Relaxed surfaces of Zn5SeS4 (I-4)

Miller indices refer to the conventional cell with roughly a = 8.6 Å, c = 5.4 Å. A slab's termination, or an adsorbate's site, needn't be the most stable one. Unless it was free, the lattice is the bulk crystal's, which may come from another functional.

A (210) slab (24 S, 6 Se and 30 Zn atoms), relaxed in r2SCAN:
60
Lattice="5.445 0 0 0 19.2443 0 0 0 23.6801" pbc="T T F"
Se 2.7 5.778 6.77
S 2.716 1.934 6.907
S 2.722 9.654 6.942
S 2.736 13.476 6.925
S 2.708 17.267 6.921
Zn 3.703 19.222 7.428
Zn 3.833 3.813 7.469
Zn 3.816 7.752 7.462
Zn 3.772 11.562 7.514
Zn 3.795 15.383 7.513
Zn 1.418 5.783 8.845
Zn 1.397 13.461 8.811
Zn 1.487 1.99 8.863
Zn 1.441 9.628 8.866
Zn 1.486 17.251 8.88
S 0.083 3.861 8.991
S 0.083 7.713 8.964
S 0.081 11.533 8.973
S 0.08 15.385 9.001
Se 0.078 19.242 8.975
S 2.787 5.755 10.795
Zn 4.11 7.689 10.848
S 2.794 9.626 10.826
S 2.783 1.946 10.85
Zn 4.159 3.853 10.914
Zn 4.218 11.488 10.929
Se 2.788 13.469 10.859
S 2.787 17.314 10.873
Zn 4.099 0.007 10.975
Zn 4.212 15.452 10.961
Zn 1.377 1.917 12.705
Zn 1.489 5.717 12.719
S 0.065 3.855 12.807
Se 0.066 7.699 12.821
Zn 1.495 9.681 12.751
Zn 1.388 13.479 12.832
Zn 1.436 17.316 12.766
S 0.061 19.222 12.83
S 0.071 11.543 12.854
S 0.065 15.413 12.885
Se 2.801 1.927 14.705
S 2.802 5.784 14.68
S 2.804 9.636 14.707
S 2.806 13.456 14.716
S 2.805 17.307 14.689
Zn 4.208 3.918 14.8
Zn 4.163 11.541 14.814
Zn 4.141 15.385 14.835
Zn 4.21 19.179 14.817
Zn 4.119 7.708 14.869
Zn 1.072 5.786 16.167
Zn 1.049 9.607 16.166
Zn 1.093 13.416 16.218
Zn 1.11 17.356 16.211
Zn 0.981 1.946 16.252
S 0 11.515 16.738
S 5.431 3.902 16.759
S 0.013 7.692 16.755
S 5.438 19.234 16.773
Se 5.422 15.39 16.91

A (132) slab (24 S, 6 Se and 30 Zn atoms), relaxed in r2SCAN with the first 20 atoms held:
60
Lattice="6.6668 0 0 -2.2197 15.7147 0 0 0 23.7023" pbc="T T F"
Zn 1.077 3.945 10.82
S 5.547 3.16 10.884
S 1.096 6.282 10.904
Zn 3.324 6.992 10.884
Se 3.335 9.429 10.891
Zn -1.034 10.243 10.904
S -1.093 12.576 10.879
Zn 1.114 13.358 10.891
S 1.124 15.699 10.899
Zn 5.527 0.823 10.958
Zn 4.412 13.374 12.744
Zn 2.212 0.706 12.809
Se 2.224 3.144 12.816
Zn 4.522 3.958 12.829
S 4.462 6.291 12.803
Zn 0.002 7.073 12.816
S 0.013 9.414 12.824
S 2.215 12.589 12.809
S 4.432 15.712 12.828
Zn 2.195 10.253 12.883
Se 1.037 6.353 6.829
S 3.25 0.033 6.937
S 5.472 3.2 6.944
S 3.317 9.473 6.927
S -1.136 12.576 6.954
Zn 5.208 1.021 7.424
Zn 0.812 4.083 7.469
Zn 3.103 7.302 7.499
Zn -1.385 10.406 7.504
Zn 0.815 13.575 7.504
Zn 2.221 10.219 8.825
Zn 2.314 0.791 8.917
Zn 4.463 3.921 8.902
Zn 0.026 7.066 8.936
Zn 4.467 13.256 8.891
S 2.251 3.137 8.963
S 4.479 6.263 8.993
S 0.031 9.415 8.987
S 2.23 12.556 8.979
Se -2.204 15.697 8.978
S 5.581 3.127 14.737
S 1.134 6.273 14.709
S 3.348 9.405 14.737
Se -1.088 12.557 14.729
S 1.146 15.707 14.725
Zn 5.578 0.78 14.799
Zn 3.352 7.051 14.771
Zn -1.087 10.118 14.805
Zn 1.21 13.372 14.812
Zn 1.107 3.934 14.883
Zn 1.922 0.982 16.193
Zn 4.135 4.074 16.222
Zn -0.23 7.287 16.223
Zn 1.949 10.434 16.22
Zn 4.115 13.614 16.282
S 6.6 0.08 16.758
S 2.162 3.146 16.783
S -0.015 9.462 16.752
S 2.166 12.611 16.777
Se 4.366 6.34 16.878

A (100) slab (12 S, 3 Se and 15 Zn atoms), relaxed in r2SCAN:
30
Lattice="5.445 0 0 0 8.6063 0 0 0 27.6095" pbc="T T F"
S 2.569 7.642 7.748
Zn 4.057 0.53 8.035
S 0.16 1.846 8.642
Zn 3.745 6.186 9.08
Se 2.632 4.166 9.325
Zn 1.347 0.06 9.546
Zn 4.187 2.636 10.371
S 0.035 6.891 10.379
S 2.792 0.869 11.211
Zn 1.401 5.098 11.195
S 0.041 3.449 12.117
Zn 4.071 7.72 12.077
Zn 1.471 1.789 12.917
S 2.751 5.989 12.92
Se 0.07 0 13.805
Zn 4.121 4.303 13.805
S 2.751 2.617 14.689
Zn 1.471 6.817 14.692
Zn 4.071 0.886 15.532
S 0.041 5.158 15.493
Zn 1.401 3.508 16.414
S 2.792 7.737 16.398
S 0.035 1.715 17.23
Zn 4.187 5.97 17.238
Zn 1.347 8.546 18.064
Se 2.632 4.44 18.284
Zn 3.745 2.42 18.529
S 0.16 6.76 18.967
Zn 4.057 8.076 19.575
S 2.569 0.964 19.861

A (310) slab (32 S, 8 Se and 40 Zn atoms), relaxed in r2SCAN with the first 30 atoms held:
80
Lattice="10.89 0 0 2.7225 13.6078 0 0 0 24.8262" pbc="T T F"
Zn 4.028 11.172 10.568
Zn 9.472 11.172 10.568
S 2.723 9.251 10.803
S 8.168 9.251 10.803
Zn 4.14 7.406 11.041
Zn 9.585 7.406 11.041
Se 2.722 5.443 11.327
Se 8.167 5.443 11.327
Zn 4.14 3.48 11.612
Zn 9.585 3.48 11.612
S 2.723 1.635 11.85
S 8.168 1.635 11.85
Zn 6.75 13.322 12.085
Zn 12.195 13.322 12.085
S 5.445 11.41 12.413
S 10.89 11.41 12.413
Zn 6.806 9.525 12.687
Zn 12.251 9.525 12.687
S 5.445 7.641 12.961
S 10.89 7.641 12.961
Zn 1.305 5.729 13.289
Zn 6.75 5.729 13.289
S 5.445 3.808 13.524
S 10.89 3.808 13.524
Zn 1.417 1.963 13.762
Zn 6.862 1.963 13.762
Se 0 0 14.048
Se 5.445 0 14.048
Zn 4.14 11.645 14.334
Zn 9.585 11.645 14.334
S 2.708 8.756 6.81
S 8.022 4.783 7.37
S 2.664 4.879 7.417
Zn 3.579 6.955 7.613
S 2.648 1.12 7.992
S 8.036 1.064 7.967
Zn 9.529 6.131 8.048
Zn 9.127 2.967 8.263
Zn 3.697 3.082 8.257
Se 5.264 10.94 8.415
Se 10.693 10.862 8.471
Zn 12.505 9.277 8.646
Zn 6.462 12.927 8.789
Zn 11.86 12.862 8.755
S 5.445 7.087 9.1
S 10.996 7.17 9.196
Zn 1.391 5.173 9.301
Zn 6.733 5.171 9.339
Zn 6.448 9.147 9.301
S 5.463 3.256 9.705
S 10.889 3.277 9.677
Zn 1.366 1.355 9.897
Zn 6.824 1.355 9.916
S 2.708 13.096 10.233
S 8.176 13.099 10.275
S 8.199 9.753 14.54
S 2.723 9.776 14.569
Zn 4.071 7.908 14.9
Zn 9.548 7.866 14.916
S 8.169 5.938 15.139
S 2.744 5.968 15.124
Zn 4.052 4.056 15.428
Zn 9.597 4.044 15.458
Zn 3.613 0.119 15.578
S 8.294 2.069 15.604
S 2.687 2.196 15.737
Zn 6.511 10.038 16.023
Zn 11.897 10.016 16.075
S 5.325 11.909 16.329
S 10.773 11.927 16.292
Zn 12.421 13.518 16.278
Zn 11.909 6.115 16.614
Zn 6.447 6.251 16.6
Zn 6.841 3.101 16.774
Se 10.774 8.145 16.997
Se 5.305 8.239 16.996
Zn 0.81 2.248 17.229
S 10.804 4.329 17.384
S 5.306 4.425 17.425
S 10.861 0.443 18.064
